Relaxed crystal structures

CuBe4 (I4/m), relaxed in r2SCAN:
{"group": "I4/m", "cell": {"a": 5.614, "c": 2.71}, "sites": [["Be", "8h", 0.1914, 0.3969, 0], ["Cu", "2a", 0, 0, 0]]}

LiBe4 (I4/m), relaxed in r2SCAN:
{"group": "I4/m", "cell": {"a": 6.398, "c": 2.279}, "sites": [["Be", "8h", 0.154, 0.3615, 0], ["Li", "2a", 0, 0, 0]]}

Be4Al (I4/m), relaxed in r2SCAN:
{"group": "I4/m", "cell": {"a": 6.412, "c": 2.403}, "sites": [["Be", "8h", 0.1666, 0.3732, 0], ["Al", "2a", 0, 0, 0]]}

FeBe4 (I4/m), relaxed in r2SCAN:
{"group": "I4/m", "cell": {"a": 5.85, "c": 2.432}, "sites": [["Be", "8h", 0.1866, 0.3871, 0], ["Fe", "2a", 0, 0, 0]]}

FeBe4 (I4/m), no spin, relaxed in r2SCAN:
{"group": "I4/m", "cell": {"a": 5.335, "c": 2.909}, "sites": [["Be", "8h", 0.2087, 0.3966, 0], ["Fe", "2a", 0, 0, 0]]}

MnBe4 (R-3m), relaxed in r2SCAN:
{"group": "R-3m", "cell": {"a": 3.609, "c": 11.672}, "sites": [["Mn", "3a", 0, 0, 0], ["Be", "6c", 0, 0, 0.2039], ["Be", "6c", 0, 0, 0.4046]]}

PdBe4 (I4/m), relaxed in r2SCAN:
{"group": "I4/m", "cell": {"a": 5.78, "c": 2.803}, "sites": [["Be", "8h", 0.1835, 0.3937, 0], ["Pd", "2a", 0, 0, 0]]}

CuBe4 (R-3m), relaxed in r2SCAN:
{"group": "R-3m", "cell": {"a": 3.649, "c": 11.161}, "sites": [["Cu", "3a", 0, 0, 0], ["Be", "6c", 0, 0, 0.2015], ["Be", "6c", 0, 0, 0.4017]]}

CuBe4 (I-4), relaxed in r2SCAN:
{"group": "I-4", "cell": {"a": 9.325, "c": 5.896}, "sites": [["Cu", "2a", 0, 0, 0], ["Cu", "2c", 0, 0.5, 0.25], ["Cu", "8g", 0.2035, 0.1015, 0.2542], ["Be", "8g", 0.4001, 0.2001, -0.0004], ["Be", "8g", 0.4996, 0.2497, 0.6248], ["Be", "8g", 0.9, 0.4498, 0.625], ["Be", "8g", 0.3, 0.6502, 0.6242], ["Be", "8g", 0.7001, 0.8506, 0.6251], ["Be", "8g", 0.0999, 0.0495, 0.6254]]}

CuBe4 (P21/m), relaxed in r2SCAN:
{"group": "P2_1/m", "cell": {"a": 4.024, "b": 3.708, "c": 6.158, "beta": 109.79}, "sites": [["Cu", "2e", 0.2672, 0.25, 0.1974], ["Be", "2e", 0.4555, 0.25, 0.5963], ["Be", "2e", 0.6659, 0.25, 0.0016], ["Be", "2e", 0.8694, 0.25, 0.4029], ["Be", "2e", 0.07, 0.25, 0.7932]]}
